Relaxed crystal structures

U2Mo (Fmmm), relaxed in r2SCAN:
{"group": "Fmmm", "cell": {"a": 4.562, "b": 5.098, "c": 9.72}, "sites": [["U", "8i", 0, 0, 0.3208], ["Mo", "4a", 0, 0, 0]]}

URu2Si2 (I4/mmm), relaxed in r2SCAN:
{"group": "I4/mmm", "cell": {"a": 4.165, "c": 9.554}, "sites": [["U", "2a", 0, 0, 0], ["Ru", "4d", 0, 0.5, 0.25], ["Si", "4e", 0, 0, 0.3702]]}

URu2Si2 (I4/mmm), no spin, relaxed in r2SCAN:
{"group": "I4/mmm", "cell": {"a": 4.126, "c": 9.47}, "sites": [["U", "2a", 0, 0, 0], ["Ru", "4d", 0, 0.5, 0.25], ["Si", "4e", 0, 0, 0.3728]]}

Sc2UHfN4 (I4/mmm), relaxed in r2SCAN:
{"group": "I4/mmm", "cell": {"a": 4.631, "c": 9.161}, "sites": [["Hf", "2a", 0, 0, 0], ["Sc", "4d", 0, 0.5, 0.25], ["U", "2b", 0, 0, 0.5], ["N", "4c", 0, 0.5, 0], ["N", "4e", 0, 0, 0.2489]]}

LiUHf2N4 (I4/mmm), relaxed in r2SCAN:
{"group": "I4/mmm", "cell": {"a": 4.538, "c": 9.315}, "sites": [["Li", "2a", 0, 0, 0], ["Hf", "4d", 0, 0.5, 0.25], ["U", "2b", 0, 0, 0.5], ["N", "4c", 0, 0.5, 0], ["N", "4e", 0, 0, 0.2554]]}

MgUHf2N4 (I4/mmm), relaxed in r2SCAN:
{"group": "I4/mmm", "cell": {"a": 4.589, "c": 9.233}, "sites": [["Mg", "2a", 0, 0, 0], ["Hf", "4d", 0, 0.5, 0.25], ["U", "2b", 0, 0, 0.5], ["N", "4c", 0, 0.5, 0], ["N", "4e", 0, 0, 0.2447]]}

Sc4UN5 (I4/mmm), relaxed in r2SCAN:
{"group": "I4/mmm", "cell": {"a": 3.266, "c": 22.739}, "sites": [["U", "2a", 0, 0, 0], ["Sc", "4e", 0, 0, 0.2023], ["Sc", "4e", 0, 0, 0.3933], ["N", "2b", 0, 0, 0.5], ["N", "4e", 0, 0, 0.1016], ["N", "4e", 0, 0, 0.2991]]}

Lu3UN4 (I4/mmm), relaxed in r2SCAN:
{"group": "I4/mmm", "cell": {"a": 4.788, "c": 9.509}, "sites": [["Lu", "2a", 0, 0, 0], ["Lu", "4d", 0, 0.5, 0.25], ["U", "2b", 0, 0, 0.5], ["N", "4c", 0, 0.5, 0], ["N", "4e", 0, 0, 0.2558]]}
